Relaxed point defects in Sr7CaMn4Fe4O24 (R3m)

Each is one defect in a periodic cell, named by the atoms that it adds and removes. Nearby atoms may have rearranged, and its site needn't be the most stable one. Unless it was free, the lattice is the bulk crystal's, which may come from another functional.

One O vacancy (Ca2Fe8Mn8O47Sr14, net moment 46.2 μB), relaxed in r2SCAN+U:
79
Lattice="5.411 -9.3722 0 -10.8221 0 0 0 -24.9925 -8.8362" pbc="T T T"
O 2.637 -34.276 -8.83
O -4.038 -32.022 -8.783
O 3.947 -32.007 -8.83
Sr -8.061 -29.599 -8.831
O -6.695 -27.375 -8.752
O -1.342 -27.353 -8.783
Sr -5.452 -25.081 -8.831
Sr 0.021 -25.005 -8.822
Mn -2.717 -26.567 -7.724
Mn 2.712 -26.558 -7.726
Mn -10.817 -21.852 -7.724
Fe -5.489 -21.824 -7.694
O -4.081 -25.795 -6.686
O 1.323 -25.757 -6.659
O -5.359 -23.396 -6.727
O -4.062 -21.15 -6.727
O -1.346 -21.057 -6.686
O -6.839 -21.044 -6.69
Ca -5.413 -28.115 -6.639
O -2.784 -28.066 -6.618
Sr 0.014 -28.084 -6.619
O -1.37 -25.758 -6.606
O 4.023 -25.777 -6.614
Sr 2.684 -23.458 -6.619
O -0.022 -23.423 -6.606
O 1.27 -21.045 -6.618
O -2.72 -18.713 -6.614
Sr -2.652 -23.461 -6.55
Fe -2.68 -20.305 -5.53
Fe 2.685 -20.295 -5.512
Fe -10.811 -15.643 -5.53
Mn -5.404 -15.624 -5.516
O -1.245 -19.528 -4.473
O 0.057 -17.275 -4.473
Sr -2.707 -17.181 -4.464
Sr 0.005 -21.875 -4.422
O 2.753 -21.936 -4.442
O -6.681 -19.533 -4.442
Sr -8.109 -17.184 -4.422
O -5.372 -17.175 -4.418
O -9.43 -14.853 -4.425
O -6.712 -14.869 -4.362
O -4.045 -14.877 -4.418
O -8.085 -12.524 -4.425
Sr 0.015 -12.505 -4.393
O 1.407 -19.557 -4.34
O -4.011 -19.509 -4.341
O -1.344 -14.889 -4.341
Fe 0.026 -18.759 -3.344
Mn -2.712 -14.059 -3.31
Mn 2.715 -14.064 -3.309
Mn -0.002 -9.366 -3.31
Ca -5.471 -15.586 -2.325
O -4.067 -13.244 -2.291
O -6.783 -8.58 -2.333
O -1.386 -8.6 -2.291
Sr 0.037 -15.603 -2.215
O 2.715 -15.592 -2.2
O -1.367 -13.272 -2.178
O 1.33 -13.264 -2.244
O 4.039 -13.3 -2.2
Sr 2.709 -10.975 -2.215
O -5.456 -10.879 -2.212
Sr -2.695 -10.941 -2.205
O -0.011 -10.925 -2.178
O -4.129 -8.58 -2.212
O 1.232 -8.447 -2.059
O -8.302 -6.215 -2.059
Fe -8.047 -7.85 -1.193
Fe -5.395 -12.511 -1.119
Fe -2.684 -7.817 -1.119
Mn -5.401 -3.13 -1.099
O -1.141 -7.064 -0.091
O 0.136 -4.852 -0.091
O -5.377 -4.699 -0.031
Sr -2.73 -4.672 -0.025
O -9.428 -2.352 -0.007
O -4.03 -2.366 -0.031
O -8.088 -0.031 -0.007
